Computed properties of BaBi2S4 (R-3m)

This crystal was modelled from CaBi2S4 (R-3m; itself a constructed crystal) by replacing Ca by Ba.

r2SCAN+rVV10: meta-GGA DFT (our DFT code), gave the structure
HSE06: hybrid DFT (our DFT code), at the r2SCAN+rVV10 geometry
rVV10: plane-wave DFT (our DFT code), relaxed for itself

Computing times, on virtual CPUs of a shared AMD EPYC server
Method | k-points | One run
r2SCAN+rVV10 (our DFT code) | 8×8×8 | 48 s on 1 CPU
rVV10 (our DFT code) | 8×8×8 | 42 s on 1 CPU
mBEEF (VASP) | 8×8×8 | not given
r2SCAN+rVV10+SOC (our DFT code) | 8×8×8 | 76 s on 2 CPUs
HSE06 (our DFT code) | 4×4×4 | 37 s on 2 CPUs
M05 (VASP) | 4×4×4 | not given
One run is the wall time to compute the 7-atom cell from scratch, at fixed geometry with those k-points, plus any analysis of its bands, orbitals and charges, which differs between methods.

Spin-orbit coupling is left out of the properties listed below, though the crystal holds Bi. The formation energy's elemental references include the S8 molecule.

data_BaBi2S4
_symmetry_space_group_name_H-M 'R-3m'
_symmetry_Int_Tables_number 166
_cell_length_a 4.154
_cell_length_b 4.154
_cell_length_c 39.038
_cell_angle_alpha 90
_cell_angle_beta 90
_cell_angle_gamma 120
loop_
_atom_site_label
_atom_site_fract_x
_atom_site_fract_y
_atom_site_fract_z
S1 0 0 0.1319
S2 0 0 0.2832
Ba1 0 0 0
Bi1 0 0 0.4307

Ba has 6 S at 3.10 Å; Bi has 6 S at 2.75 to 3.03 Å.

Property | r2SCAN+rVV10 | HSE06 | rVV10
Band gap (eV) | 1.27 | 1.67 | 0.77
Formation energy (eV/atom) | −1.011 | n/a | −0.971
Volume per atom (Å³) | 27.78 | n/a | 28.46
Bulk modulus (GPa) | n/a | n/a | 40
Harmonic-mean electron mass (m_e) | 0.335 | n/a | 0.288
Harmonic-mean hole mass (m_e) | 0.91 | n/a | 0.56

In r2SCAN+rVV10 the gap is direct; the valence edge is mainly S p; the conduction edge is mainly Bi p. M05 typically makes a semiconductor's gap 0.8 eV too wide. The hybrid M05 in the program VASP disagrees on the band gap, giving 2.77 eV.

At 0 K, r2SCAN+rVV10 finds no imaginary vibration at the zone centre.